Relaxed structures: Pa-3 CoS2(100) on Ibam Na3AgO2(001)

2 cells of CoS2(100) on 1 of Na3AgO2(001), with [010] along [100]; the film is strained by −1.9% and −2.1% in the plane and +2.2% along its normal. The learned potential PET-MAD placed the film on the substrate, for up to three pairs of terminations. DFT then relaxed up to 6 Å on each side of the interface, with the rest of the substrate held and the rest of the film rigid, and the same atoms of each slab alone.

The interface (16 Ag, 20 Co, 48 Na, 32 O and 40 S atoms), relaxed in r2SCAN+rVV10:
156
Lattice="5.3975 0 0 0 10.7751 0 0 0 50.4" pbc="T T F"
Na 2.694 5.378 6.514
Na 4.886 2.129 6.651
Na 0.509 8.637 6.65
Ag 2.698 10.773 7.641
O 3.953 3.946 7.731
Ag 5.396 5.383 7.681
O 1.44 6.82 7.729
O 1.22 1.415 7.814
O 4.177 9.36 7.815
Na 2.716 2.579 9.069
Na 2.684 8.188 9.066
Na 0.001 -0.001 9.152
Na 0.059 2.81 9.253
Na 2.7 5.384 9.259
Na 5.339 7.962 9.254
O 4.175 1.472 10.622
O 1.499 3.943 10.639
Ag 0 5.388 10.643
O 3.898 6.83 10.64
O 1.221 9.299 10.62
Ag 2.699 10.772 10.608
Na 0 0 12.081
Na 2.699 2.587 12.081
Na 0 2.801 12.081
Na 2.699 5.388 12.081
Na 0 7.974 12.081
Na 2.699 8.189 12.081
Ag 2.699 0 13.539
O 1.212 1.462 13.539
O 3.911 3.925 13.539
Ag 0 5.388 13.539
O 1.487 6.85 13.539
O 4.186 9.313 13.539
Na 0 0 14.997
Na 2.699 2.587 14.997
Na 0 2.801 14.997
Na 2.699 5.388 14.997
Na 0 7.974 14.997
Na 2.699 8.189 14.997
Ag 2.699 0 16.455
O 4.186 1.462 16.455
O 1.487 3.925 16.455
Ag 0 5.388 16.455
O 3.911 6.85 16.455
O 1.212 9.313 16.455
Na 0 0 17.913
Na 2.699 2.587 17.913
Na 0 2.801 17.913
Na 2.699 5.388 17.913
Na 0 7.974 17.913
Na 2.699 8.189 17.913
Ag 2.699 0 19.371
O 1.212 1.462 19.371
O 3.911 3.925 19.371
Ag 0 5.388 19.371
O 1.487 6.85 19.371
O 4.186 9.313 19.371
Na 0 0 20.829
Na 2.699 2.587 20.829
Na 0 2.801 20.829
Na 2.699 5.388 20.829
Na 0 7.974 20.829
Na 2.699 8.189 20.829
Ag 2.699 0 22.287
O 4.186 1.462 22.287
O 1.487 3.925 22.287
Ag 0 5.388 22.287
O 3.911 6.85 22.287
O 1.212 9.313 22.287
Na 0 0 23.745
Na 2.699 2.587 23.745
Na 0 2.801 23.745
Na 2.699 5.388 23.745
Na 0 7.974 23.745
Na 2.699 8.189 23.745
Ag 2.695 0.002 25.165
O 1.199 1.454 25.16
O 3.917 3.925 25.187
Ag 0.001 5.383 25.227
O 1.48 6.845 25.178
O 4.192 9.326 25.152
Na 5.386 0.008 26.524
Na 2.632 2.596 26.574
Na 2.756 8.184 26.563
Na 2.7 5.387 26.74
Na 5.357 2.818 26.793
Na 0.036 7.957 26.752
O 4.098 1.432 28.023
O 1.465 3.971 28.027
O 3.945 6.813 27.997
O 1.271 9.326 28.001
Ag 2.671 0.001 28.073
Ag 0.005 5.397 28.192
Na 5.315 10.69 29.184
Na 3.005 3.02 29.302
Na 2.424 7.76 29.273
S 5.038 3.624 31.348
S 1.103 6.32 31.337
S 1.118 0.944 31.416
S 5.035 9.01 31.379
Co 4.475 1.615 32.111
Co 1.687 4.31 32.07
Co 4.459 6.988 32.073
Co 1.692 9.692 32.107
S 2.356 2.227 32.537
S 3.815 4.897 32.519
S 2.338 7.586 32.537
S 3.815 10.287 32.552
S 5.038 2.19 34.263
S 1.121 4.882 34.25
S 5.034 7.574 34.253
S 1.124 10.268 34.266
Co 1.735 1.581 34.849
Co 4.426 4.273 34.84
Co 1.732 6.966 34.84
Co 4.426 9.661 34.843
S 3.823 0.966 35.46
S 2.336 3.662 35.453
S 3.822 6.352 35.45
S 2.337 9.044 35.459
S 1.138 0.966 37.06
S 5.021 3.66 37.06
S 1.138 6.354 37.06
S 5.021 9.047 37.06
Co 4.429 1.557 37.677
Co 1.73 4.251 37.677
Co 4.429 6.944 37.677
Co 1.73 9.638 37.677
S 2.322 2.148 38.295
S 3.837 4.841 38.295
S 2.322 7.535 38.295
S 3.837 10.229 38.295
S 5.021 2.148 39.874
S 1.138 4.841 39.874
S 5.021 7.535 39.874
S 1.138 10.229 39.874
Co 1.73 1.557 40.491
Co 4.429 4.251 40.491
Co 1.73 6.944 40.491
Co 4.429 9.638 40.491
S 3.837 0.966 41.108
S 2.322 3.66 41.108
S 3.837 6.354 41.108
S 2.322 9.047 41.108
S 1.138 0.966 42.688
S 5.021 3.66 42.688
S 1.138 6.354 42.688
S 5.021 9.047 42.688
Co 4.429 1.557 43.305
Co 1.73 4.251 43.305
Co 4.429 6.944 43.305
Co 1.73 9.638 43.305
S 2.322 2.148 43.922
S 3.837 4.841 43.922
S 2.322 7.535 43.922
S 3.837 10.229 43.922

The strained slab of Pa-3 CoS2(100) alone (20 Co and 40 S atoms), relaxed in r2SCAN+rVV10:
60
Lattice="5.3975 0 0 0 10.7751 0 0 0 25.6" pbc="T T F"
S 1.112 0.931 6.504
S 5.049 3.625 6.503
S 1.113 6.319 6.504
S 5.049 9.013 6.503
Co 4.472 1.61 7.234
Co 1.69 4.304 7.235
Co 4.472 6.998 7.234
Co 1.69 9.692 7.235
S 2.341 2.202 7.668
S 3.821 4.896 7.668
S 2.341 7.59 7.668
S 3.821 10.284 7.668
S 5.038 2.196 9.394
S 1.124 4.889 9.395
S 5.038 7.583 9.394
S 1.124 10.277 9.395
Co 1.735 1.589 9.975
Co 4.427 4.283 9.975
Co 1.736 6.977 9.975
Co 4.427 9.671 9.975
S 3.824 0.976 10.591
S 2.338 3.67 10.591
S 3.824 6.364 10.591
S 2.338 9.058 10.591
S 1.14 0.984 12.183
S 5.022 3.678 12.183
S 1.14 6.372 12.183
S 5.022 9.066 12.183
Co 4.431 1.575 12.8
Co 1.732 4.269 12.8
Co 4.431 6.963 12.8
Co 1.732 9.657 12.8
S 2.324 2.166 13.417
S 3.839 4.86 13.417
S 2.324 7.554 13.417
S 3.839 10.247 13.417
S 5.022 2.166 14.997
S 1.14 4.86 14.997
S 5.022 7.554 14.997
S 1.14 10.247 14.997
Co 1.732 1.575 15.614
Co 4.431 4.269 15.614
Co 1.732 6.963 15.614
Co 4.431 9.657 15.614
S 3.839 0.984 16.231
S 2.324 3.678 16.231
S 3.839 6.372 16.231
S 2.324 9.066 16.231
S 1.14 0.984 17.81
S 5.022 3.678 17.81
S 1.14 6.372 17.81
S 5.022 9.066 17.81
Co 4.431 1.575 18.427
Co 1.732 4.269 18.427
Co 4.431 6.963 18.427
Co 1.732 9.657 18.427
S 2.324 2.166 19.044
S 3.839 4.86 19.044
S 2.324 7.554 19.044
S 3.839 10.247 19.044
